Relaxed structures: P63/m Nb3Te4(10-10) on Fm-3m TiN(100)

3 cells of Nb3Te4(10-10) on 13 of TiN(100), with [0001] along [015]; the film is strained by +0.4% and −1.4% in the plane and +0.6% along its normal. The learned potential PET-MAD placed the film on the substrate, for up to three pairs of terminations. DFT then relaxed up to 6 Å on each side of the interface, with the rest of the substrate held and the rest of the film rigid, and the same atoms of each slab alone.

The interface (78 N, 36 Nb, 48 Te and 78 Ti atoms), relaxed in r2SCAN+rVV10:
240
Lattice="-8.9787 -5.9858 0 5.9858 -8.9787 0 0 0 43.2" pbc="T T F"
N -2.991 -11.972 6.662
N 0.001 -11.972 6.662
N -5.984 -8.979 6.662
N -2.992 -8.979 6.662
N 0.001 -8.979 6.662
N 2.994 -8.979 6.662
N -5.984 -5.986 6.662
N -2.991 -5.986 6.662
N 0.001 -5.986 6.662
N 2.994 -5.986 6.662
N -2.991 -2.993 6.662
N 0.001 -2.993 6.662
N 0.001 0 6.662
Ti -1.496 -13.471 6.845
Ti -4.489 -10.478 6.845
Ti -1.496 -10.478 6.845
Ti 1.497 -10.478 6.845
Ti -7.482 -7.485 6.845
Ti -4.489 -7.485 6.845
Ti -1.496 -7.485 6.845
Ti 1.496 -7.485 6.845
Ti 4.489 -7.485 6.845
Ti -4.489 -4.492 6.845
Ti -1.496 -4.492 6.845
Ti 1.496 -4.492 6.845
Ti -1.496 -1.499 6.845
N -1.497 -13.47 8.826
Ti -2.995 -11.974 8.846
Ti -0.002 -11.974 8.846
N -4.49 -10.477 8.826
N -1.497 -10.477 8.826
N 1.496 -10.477 8.826
Ti -5.988 -8.981 8.846
Ti -2.995 -8.981 8.846
Ti -0.002 -8.981 8.846
Ti 2.991 -8.981 8.846
N -7.482 -7.484 8.826
N -4.49 -7.484 8.826
N -1.497 -7.484 8.826
N 1.496 -7.484 8.826
N 4.489 -7.484 8.826
Ti -5.988 -5.988 8.846
Ti -2.995 -5.988 8.846
Ti -0.002 -5.988 8.846
Ti 2.991 -5.988 8.846
N -4.49 -4.491 8.826
N -1.497 -4.491 8.826
N 1.496 -4.491 8.826
Ti -2.995 -2.995 8.846
Ti -0.002 -2.995 8.846
N -1.497 -1.498 8.826
Ti -0.002 -0.002 8.846
Ti -1.499 -13.468 10.926
Ti -4.492 -10.475 10.926
Ti -1.499 -10.475 10.926
Ti 1.494 -10.475 10.926
Ti -7.485 -7.482 10.926
Ti -4.492 -7.482 10.926
Ti -1.499 -7.482 10.926
Ti 1.494 -7.482 10.926
Ti 4.487 -7.482 10.926
Ti -4.492 -4.49 10.926
Ti -1.499 -4.49 10.926
Ti 1.494 -4.49 10.926
Ti -1.499 -1.497 10.926
N -2.993 -11.973 10.956
N 0 -11.973 10.956
N -5.986 -8.98 10.956
N -2.993 -8.98 10.956
N 0 -8.98 10.956
N 2.992 -8.98 10.956
N -5.986 -5.987 10.956
N -2.993 -5.987 10.956
N 0 -5.987 10.956
N 2.992 -5.987 10.956
N -2.993 -2.994 10.956
N 0 -2.994 10.956
N -0.001 -0.001 10.956
N -1.498 -13.463 13.049
N -4.493 -10.477 13.027
N -1.505 -10.478 13.038
N 1.495 -10.472 13.038
N -7.484 -7.477 13.022
N -4.492 -7.48 13.02
N -1.501 -7.484 13.023
N 1.489 -7.484 13.028
N -4.49 -4.487 13.017
N -1.497 -4.488 13.014
N 1.497 -4.49 13.02
N -1.494 -1.49 13.024
Ti -2.996 -14.958 13.062
Ti -2.996 -11.974 13.08
Ti -0.003 -11.962 13.076
Ti -5.981 -8.981 13.074
Ti -2.995 -8.984 13.077
Ti -0.012 -8.988 13.082
Ti 2.986 -8.974 13.063
N 4.485 -7.483 13.053
Ti -5.995 -5.982 13.062
Ti -2.997 -5.987 13.07
Ti 0 -5.989 13.069
Ti 2.992 -5.984 13.08
Ti -2.99 -2.987 13.051
Ti 0.007 -2.987 13.067
Ti -4.499 -10.483 15.134
Ti -7.483 -7.454 15.141
Ti -4.499 -7.468 15.129
Ti -1.499 -7.481 15.132
Ti 1.487 -7.49 15.143
Ti -4.483 -4.484 15.121
Ti -1.498 -4.475 15.12
Ti 1.487 -4.482 15.123
Ti -1.497 -1.494 15.141
N -2.991 -14.951 15.187
Ti -1.493 -13.45 15.198
N -3.001 -11.978 15.197
N 0.004 -11.967 15.163
Ti -1.51 -10.498 15.165
Ti 1.505 -10.472 15.172
N -5.99 -8.97 15.166
N -3.003 -8.981 15.181
N -0.007 -8.984 15.18
N 2.993 -8.977 15.167
Ti 4.497 -7.495 15.216
N -5.984 -5.971 15.174
N -2.992 -5.984 15.161
N -0.006 -5.983 15.164
N 2.985 -5.99 15.185
N -2.987 -2.985 15.156
N 0.003 -2.986 15.164
Ti -5.985 -8.964 17.14
Ti -2.989 -5.986 17.139
Ti -0.013 -5.978 17.139
Ti 0.097 -11.963 17.16
Ti -3.092 -11.936 17.231
Ti -3.021 -8.968 17.161
Ti 2.964 -8.963 17.189
Ti -0.092 -8.938 17.18
N -7.435 -7.476 17.226
Ti -5.943 -5.976 17.233
Ti 2.919 -5.948 17.173
N -4.456 -4.485 17.207
N -1.47 -4.504 17.231
Ti -2.933 -3.026 17.222
Ti 0.015 -2.993 17.165
N -1.487 -1.526 17.183
N -1.461 -13.405 17.347
N -4.524 -10.46 17.289
N -1.54 -10.492 17.35
N -4.482 -7.48 17.281
N -1.518 -7.478 17.305
N 1.453 -7.461 17.267
N 1.489 -4.483 17.306
Ti 0.04 -0.071 17.256
N 1.505 -10.452 17.367
N 4.456 -7.501 17.407
Nb -1.391 -12.314 19.444
Nb 1.657 -10.195 19.528
Nb 4.503 -8.029 19.527
Te 0.007 -1.378 19.966
Te -5.858 -5.613 20.085
Te -2.854 -3.496 20.052
Te -3.784 -11.725 20.83
Te -0.791 -9.865 20.766
Te 2.154 -7.838 20.942
Nb -2.264 -14.098 21.437
Nb 0.695 -12.199 21.361
Nb 3.721 -10.137 21.462
Te -6.862 -7.28 23.03
Te -3.851 -5.284 23.035
Te -0.853 -3.281 23.029
Te -1.152 -12.532 23.56
Te 1.809 -10.579 23.558
Te -3.521 -8.999 23.596
Te 4.827 -8.536 23.577
Te -0.531 -7.014 23.594
Te 2.476 -5.03 23.592
Nb -3.861 -11.699 24.081
Nb -0.892 -9.709 24.085
Nb 2.099 -7.738 24.071
Nb -5.014 -6.79 25.033
Nb -2.021 -4.795 25.033
Nb 0.972 -2.8 25.033
Nb -7.774 -5.86 25.242
Nb -4.782 -3.865 25.242
Nb -1.789 -1.869 25.242
Nb -2.921 -9.906 26.19
Nb 0.072 -7.911 26.19
Nb 3.065 -5.916 26.19
Te -3.262 -12.619 26.651
Te -0.269 -10.624 26.651
Te -5.649 -9.067 26.703
Te 2.724 -8.629 26.651
Te -2.656 -7.072 26.703
Te 0.337 -5.076 26.703
Te -5.922 -5.378 27.268
Te -2.929 -3.382 27.268
Te 0.064 -1.387 27.268
Nb -4.518 -7.511 28.877
Nb -1.526 -5.516 28.877
Nb 1.467 -3.521 28.877
Te -2.987 -9.825 29.205
Te 0.006 -7.83 29.205
Te 2.998 -5.835 29.205
Te -6.811 -7.312 30.439
Te -3.818 -5.317 30.439
Te -0.825 -3.322 30.439
Nb -5.278 -9.623 30.765
Nb -2.285 -7.628 30.765
Nb 0.708 -5.633 30.765
Te -3.898 -11.697 32.478
Te -0.905 -9.701 32.478
Te 2.088 -7.706 32.478
Te -6.592 -4.406 32.78
Te -3.6 -2.411 32.78
Te -0.607 -0.416 32.78
Te -4.205 -7.987 32.926
Te -1.212 -5.991 32.926
Te 1.781 -3.996 32.926
Nb -6.934 -7.132 33.366
Nb -3.942 -5.137 33.366
Nb -0.949 -3.142 33.366
Nb -2.022 -11.269 34.495
Nb 0.971 -9.274 34.495
Nb 3.964 -7.279 34.495
Nb -4.883 -10.214 34.607
Nb -1.89 -8.219 34.607
Nb 1.103 -6.224 34.607
Nb -6.063 -5.201 35.337
Nb -3.071 -3.206 35.337
Nb -0.078 -1.211 35.337
Te -6.447 -7.872 36.058
Te -3.454 -5.877 36.058
Te -0.461 -3.882 36.058
Te -2.699 -13.495 36.27
Te 0.294 -11.5 36.27
Te 3.287 -9.505 36.27
Te -3.03 -9.749 36.587
Te -0.037 -7.754 36.587
Te 2.956 -5.759 36.587

The strained slab of P63/m Nb3Te4(10-10) alone (36 Nb and 48 Te atoms), relaxed in r2SCAN+rVV10:
84
Lattice="-8.9787 -5.9858 0 5.9858 -8.9787 0 0 0 30.24" pbc="T T F"
Nb -1.449 -12.077 6.654
Nb 1.544 -10.081 6.654
Nb 4.537 -8.086 6.654
Te -5.948 -5.332 6.655
Te -2.955 -3.337 6.655
Te 0.038 -1.341 6.655
Te -3.821 -11.761 8.001
Te -0.829 -9.766 8.001
Te 2.164 -7.77 8.001
Nb -2.247 -14.124 8.298
Nb 0.746 -12.129 8.298
Nb 3.739 -10.134 8.298
Te -6.841 -7.249 9.983
Te -3.848 -5.254 9.983
Te -0.855 -3.258 9.983
Te -1.141 -12.536 10.539
Te 1.852 -10.541 10.539
Te 4.845 -8.546 10.539
Te -3.517 -8.979 10.585
Te -0.524 -6.984 10.585
Te 2.469 -4.989 10.585
Nb -3.87 -11.689 11.062
Nb -0.877 -9.693 11.062
Nb 2.116 -7.698 11.062
Nb -5.006 -6.762 12.005
Nb -2.013 -4.767 12.005
Nb 0.98 -2.772 12.005
Nb -7.767 -5.832 12.215
Nb -4.774 -3.837 12.215
Nb -1.781 -1.841 12.215
Nb -2.913 -9.879 13.162
Nb 0.08 -7.883 13.162
Nb 3.072 -5.888 13.162
Te -3.255 -12.591 13.623
Te -0.262 -10.596 13.623
Te 2.731 -8.601 13.623
Te -5.641 -9.039 13.675
Te -2.648 -7.044 13.675
Te 0.345 -5.048 13.675
Te -5.914 -5.35 14.241
Te -2.921 -3.354 14.241
Te 0.072 -1.359 14.241
Nb -4.511 -7.483 15.849
Nb -1.518 -5.488 15.849
Nb 1.475 -3.493 15.849
Te -2.98 -9.797 16.178
Te 0.013 -7.802 16.178
Te 3.006 -5.807 16.178
Te -6.804 -7.284 17.411
Te -3.811 -5.289 17.411
Te -0.818 -3.294 17.411
Nb -5.27 -9.595 17.737
Nb -2.277 -7.6 17.737
Nb 0.716 -5.605 17.737
Te -3.89 -11.669 19.45
Te -0.897 -9.673 19.45
Te 2.096 -7.678 19.45
Te -0.599 -13.357 19.752
Te 2.394 -11.362 19.752
Te 5.387 -9.367 19.752
Te -4.198 -7.959 19.898
Te -1.205 -5.963 19.898
Te 1.788 -3.968 19.898
Nb -6.927 -7.104 20.338
Nb -3.934 -5.109 20.338
Nb -0.941 -3.114 20.338
Nb -2.015 -11.241 21.467
Nb 0.978 -9.246 21.467
Nb 3.971 -7.251 21.467
Nb -4.875 -10.186 21.579
Nb -1.882 -8.191 21.579
Nb 1.111 -6.196 21.579
Nb -6.056 -5.173 22.309
Nb -3.063 -3.178 22.309
Nb -0.07 -1.183 22.309
Te -6.439 -7.844 23.03
Te -3.446 -5.849 23.03
Te -0.453 -3.854 23.03
Te -2.691 -13.467 23.243
Te 0.302 -11.472 23.243
Te 3.295 -9.477 23.243
Te -3.022 -9.721 23.56
Te -0.03 -7.726 23.56
Te 2.963 -5.731 23.56

The interface (78 N, 36 Nb, 48 Te and 78 Ti atoms), relaxed in r2SCAN+rVV10:
240
Lattice="-8.9787 -5.9858 0 5.9858 -8.9787 0 0 0 44.8" pbc="T T F"
N -2.991 -11.972 7.293
N 0.001 -11.972 7.293
N -5.984 -8.979 7.293
N -2.992 -8.979 7.293
N 0.001 -8.979 7.293
N 2.994 -8.979 7.293
N -5.984 -5.986 7.293
N -2.991 -5.986 7.293
N 0.001 -5.986 7.293
N 2.994 -5.986 7.293
N -2.991 -2.993 7.293
N 0.001 -2.993 7.293
N 0.001 0 7.293
Ti -1.496 -13.471 7.475
Ti -4.489 -10.478 7.475
Ti -1.496 -10.478 7.475
Ti 1.497 -10.478 7.475
Ti -7.482 -7.485 7.475
Ti -4.489 -7.485 7.475
Ti -1.496 -7.485 7.475
Ti 1.496 -7.485 7.475
Ti 4.489 -7.485 7.475
Ti -4.489 -4.492 7.475
Ti -1.496 -4.492 7.475
Ti 1.496 -4.492 7.475
Ti -1.496 -1.499 7.475
N -1.497 -13.47 9.456
Ti -2.995 -11.974 9.476
Ti -0.002 -11.974 9.476
N -4.49 -10.477 9.456
N -1.497 -10.477 9.456
N 1.496 -10.477 9.456
Ti -5.988 -8.981 9.476
Ti -2.995 -8.981 9.476
Ti -0.002 -8.981 9.476
Ti 2.991 -8.981 9.476
N -7.482 -7.484 9.456
N -4.49 -7.484 9.456
N -1.497 -7.484 9.456
N 1.496 -7.484 9.456
N 4.489 -7.484 9.456
Ti -5.988 -5.988 9.476
Ti -2.995 -5.988 9.476
Ti -0.002 -5.988 9.476
Ti 2.991 -5.988 9.476
N -4.49 -4.491 9.456
N -1.497 -4.491 9.456
N 1.496 -4.491 9.456
Ti -2.995 -2.995 9.476
Ti -0.002 -2.995 9.476
N -1.497 -1.498 9.456
Ti -0.002 -0.002 9.476
Ti -1.499 -13.468 11.556
N -2.993 -11.973 11.586
N 0 -11.973 11.586
Ti -4.492 -10.475 11.556
Ti -1.499 -10.475 11.556
Ti 1.494 -10.475 11.556
N -5.986 -8.98 11.586
N -2.993 -8.98 11.586
N 0 -8.98 11.586
N 2.992 -8.98 11.586
Ti -7.485 -7.482 11.556
Ti -4.492 -7.482 11.556
Ti -1.499 -7.482 11.556
Ti 1.494 -7.482 11.556
Ti 4.487 -7.482 11.556
N -5.986 -5.987 11.586
N -2.993 -5.987 11.586
N 0 -5.987 11.586
N 2.992 -5.987 11.586
Ti -4.492 -4.49 11.556
Ti -1.499 -4.49 11.556
Ti 1.494 -4.49 11.556
N -2.993 -2.994 11.586
N 0 -2.994 11.586
Ti -1.499 -1.497 11.556
N -0.001 -0.001 11.586
N -1.497 -13.468 13.659
Ti -2.992 -11.971 13.701
Ti 0 -11.973 13.705
N -4.489 -10.475 13.658
N -1.495 -10.475 13.659
N 1.496 -10.476 13.659
Ti -5.987 -8.98 13.697
Ti -2.992 -8.978 13.701
Ti 0.003 -8.98 13.703
Ti 2.994 -8.98 13.704
Ti 5.984 -8.977 13.705
N -7.485 -7.482 13.659
N -4.491 -7.482 13.656
N -1.496 -7.481 13.655
N 1.498 -7.483 13.658
N 4.49 -7.482 13.657
Ti -5.99 -5.986 13.697
Ti -2.996 -5.985 13.702
Ti 0 -5.985 13.694
Ti 2.995 -5.988 13.704
N -4.492 -4.49 13.657
N -1.499 -4.489 13.658
N 1.496 -4.489 13.656
Ti -2.996 -2.993 13.702
Ti -0.005 -2.99 13.701
N -1.498 -1.497 13.659
Ti -1.493 -13.473 15.78
N -2.99 -11.968 15.816
N 0 -11.972 15.812
Ti -4.482 -10.466 15.78
Ti -1.501 -10.467 15.779
Ti 1.504 -10.477 15.78
N -5.986 -8.983 15.802
N -2.993 -8.972 15.807
N 0.004 -8.979 15.813
N 2.995 -8.977 15.814
Ti -7.473 -7.492 15.783
Ti -4.506 -7.483 15.78
Ti -1.487 -7.482 15.777
Ti 1.486 -7.475 15.777
Ti 4.498 -7.479 15.775
N -5.989 -5.989 15.815
N -2.993 -5.988 15.811
N 0 -5.982 15.793
N 2.994 -5.983 15.808
Ti -4.496 -4.498 15.778
Ti -1.487 -4.487 15.782
Ti 1.484 -4.479 15.781
N -2.995 -2.999 15.819
N -0.002 -2.99 15.819
Ti -1.503 -1.508 15.782
N 0.001 -0.003 15.813
Ti -2.993 -14.959 17.8
Ti -2.982 -11.959 17.837
Ti -0.001 -11.974 17.795
Ti -5.989 -9.001 17.843
Ti -2.981 -8.954 17.829
Ti 0.017 -8.99 17.823
Ti 3.002 -8.975 17.812
Ti -3.001 -5.983 17.81
Ti 0 -5.975 17.842
Ti 3.004 -6.001 17.793
Ti -3.003 -3.016 17.845
N -1.5 -13.465 17.901
N -4.468 -10.482 17.884
N -1.485 -10.464 17.902
N 1.503 -10.484 17.905
N -7.487 -7.487 17.891
N -4.505 -7.48 17.866
N -1.471 -7.477 17.857
N 1.509 -7.485 17.899
N 4.5 -7.477 17.895
Ti -5.997 -5.997 17.871
N -4.505 -4.501 17.883
N -1.5 -4.484 17.883
N 1.494 -4.494 17.862
Ti -0.014 -2.961 17.854
N -1.511 -1.486 17.895
Te -5.954 -9.708 20.668
Te -2.92 -7.852 20.665
Te 0.032 -5.824 20.686
Te -6.258 -6.026 20.933
Te -3.265 -4.029 20.953
Te -0.263 -2.102 20.956
Te -2.554 -11.674 21.061
Te 0.432 -9.632 21.088
Te 3.441 -7.661 21.107
Nb -2.934 -14.331 21.795
Nb 0.068 -12.294 21.795
Nb 3.042 -10.324 21.806
Nb -4.123 -9.289 22.648
Nb -1.124 -7.325 22.644
Nb 1.888 -5.286 22.606
Nb -3.949 -6.324 22.737
Nb -6.957 -8.28 22.77
Nb -0.961 -4.312 22.756
Nb -2.03 -12.446 23.781
Nb 0.974 -10.427 23.796
Nb 3.954 -8.453 23.794
Te -4.764 -11.572 24.258
Te -1.771 -9.588 24.266
Te 1.227 -7.569 24.26
Te -5.365 -4.177 24.335
Te -8.363 -6.178 24.35
Te -2.372 -2.188 24.354
Te -5.082 -7.831 24.79
Te -2.094 -5.854 24.777
Te 0.91 -3.867 24.776
Nb -3.674 -9.956 26.422
Nb -0.681 -7.96 26.422
Nb 2.312 -5.965 26.422
Te -2.143 -12.27 26.751
Te 0.85 -10.275 26.751
Te 3.843 -8.279 26.751
Te -5.966 -9.757 27.984
Te -2.974 -7.762 27.984
Te 0.019 -5.766 27.984
Nb -4.433 -12.068 28.31
Nb -1.44 -10.072 28.31
Nb 1.553 -8.077 28.31
Te -3.033 -14.203 29.921
Te -0.04 -12.208 29.921
Te 2.953 -10.212 29.921
Te -3.303 -10.516 30.486
Te -0.31 -8.521 30.486
Te -5.692 -6.96 30.536
Te 2.683 -6.525 30.486
Te -2.699 -4.965 30.536
Te 0.294 -2.969 30.536
Nb -6.033 -9.675 30.997
Nb -3.04 -7.68 30.997
Nb -0.047 -5.684 30.997
Nb -1.176 -13.724 31.948
Nb 1.817 -11.729 31.948
Nb 4.809 -9.734 31.948
Nb -3.937 -12.794 32.157
Nb -0.944 -10.798 32.157
Nb 2.049 -8.803 32.157
Nb -5.083 -7.859 33.11
Nb -2.091 -5.864 33.11
Nb 0.902 -3.869 33.11
Te -5.436 -10.567 33.583
Te -2.443 -8.572 33.583
Te -7.802 -7.02 33.617
Te 0.549 -6.576 33.583
Te -4.809 -5.025 33.617
Te -1.816 -3.029 33.617
Te -2.108 -12.303 34.177
Te 0.885 -10.307 34.177
Te 3.878 -8.312 34.177
Nb -6.669 -5.473 35.828
Nb -3.676 -3.478 35.828
Nb -0.683 -1.483 35.828
Te -5.079 -7.861 36.18
Te -2.086 -5.866 36.18
Te 0.907 -3.871 36.18
Te -2.998 -14.227 37.483
Te -0.005 -12.232 37.483
Te 2.988 -10.237 37.483
Nb -7.493 -7.477 37.473
Nb -4.5 -5.482 37.473
Nb -1.508 -3.486 37.473

The strained slab of P63/m Nb3Te4(10-10) alone (36 Nb and 48 Te atoms), relaxed in r2SCAN+rVV10:
84
Lattice="-8.9787 -5.9858 0 5.9858 -8.9787 0 0 0 30.24" pbc="T T F"
Te -5.957 -9.745 6.622
Te -2.964 -7.75 6.622
Te 0.029 -5.754 6.622
Te -6.26 -6.047 7.016
Te -3.267 -4.051 7.016
Te -0.275 -2.056 7.016
Te -2.523 -11.654 7.234
Te 0.47 -9.658 7.234
Te 3.463 -7.663 7.234
Nb -2.898 -14.332 7.925
Nb 0.095 -12.337 7.925
Nb 3.087 -10.342 7.925
Nb -4.075 -9.325 8.62
Nb -1.082 -7.33 8.62
Nb 1.911 -5.334 8.62
Nb -6.932 -8.281 8.757
Nb -3.939 -6.285 8.757
Nb -0.946 -4.29 8.757
Nb -2.01 -12.422 9.915
Nb 0.982 -10.427 9.915
Nb 3.975 -8.432 9.915
Te -4.752 -11.552 10.322
Te -1.759 -9.557 10.322
Te 1.234 -7.562 10.322
Te -8.335 -6.179 10.478
Te -5.342 -4.183 10.478
Te -2.349 -2.188 10.478
Te -5.039 -7.876 10.78
Te -2.046 -5.881 10.78
Te 0.947 -3.886 10.78
Nb -3.673 -9.924 12.5
Nb -0.68 -7.929 12.5
Nb 2.312 -5.933 12.5
Te -2.142 -12.238 12.829
Te 0.851 -10.243 12.829
Te 3.844 -8.248 12.829
Te -5.966 -9.725 14.062
Te -2.973 -7.73 14.062
Te 0.02 -5.735 14.062
Nb -4.433 -12.036 14.388
Nb -1.44 -10.041 14.388
Nb 1.553 -8.045 14.388
Te -3.032 -14.171 15.999
Te -0.04 -12.176 15.999
Te 2.953 -10.181 15.999
Te -3.303 -10.484 16.564
Te -0.31 -8.489 16.564
Te -5.692 -6.928 16.614
Te 2.683 -6.494 16.564
Te -2.699 -4.933 16.614
Te 0.294 -2.938 16.614
Nb -6.032 -9.643 17.075
Nb -3.04 -7.648 17.075
Nb -0.047 -5.653 17.075
Nb -1.176 -13.692 18.026
Nb 1.817 -11.697 18.026
Nb 4.81 -9.702 18.026
Nb -3.937 -12.762 18.235
Nb -0.944 -10.767 18.235
Nb 2.049 -8.771 18.235
Nb -5.083 -7.827 19.189
Nb -2.09 -5.832 19.189
Nb 0.903 -3.837 19.189
Te -5.436 -10.535 19.661
Te -2.443 -8.54 19.661
Te -7.802 -6.988 19.695
Te 0.55 -6.545 19.661
Te -4.809 -4.993 19.695
Te -1.816 -2.997 19.695
Te -2.107 -12.271 20.255
Te 0.885 -10.276 20.255
Te 3.878 -8.28 20.255
Nb -6.668 -5.442 21.906
Nb -3.676 -3.446 21.906
Nb -0.683 -1.451 21.906
Te -5.079 -7.83 22.258
Te -2.086 -5.834 22.258
Te 0.907 -3.839 22.258
Te -2.997 -14.195 23.561
Te -0.004 -12.2 23.561
Te 2.988 -10.205 23.561
Nb -7.493 -7.445 23.551
Nb -4.5 -5.45 23.551
Nb -1.507 -3.455 23.551
